Relaxed surfaces of BaS (Fm-3m)

Miller indices refer to the conventional cell with roughly a = 6.4 Å. A slab's termination, or an adsorbate's site, needn't be the most stable one. Unless it was free, the lattice is the bulk crystal's, which may come from another functional.

A (100) slab (5 Ba and 5 S atoms), relaxed in r2SCAN:
10
Lattice="4.5433 0 0 0 4.5433 0 0 0 28.6504" pbc="T T F"
S 0 0 7.955
Ba 2.272 2.272 7.959
Ba 0 0 11.108
S 2.272 2.272 11.099
S 0 0 14.325
Ba 2.272 2.272 14.325
Ba 0 0 17.543
S 2.272 2.272 17.552
S 0 0 20.695
Ba 2.272 2.272 20.691
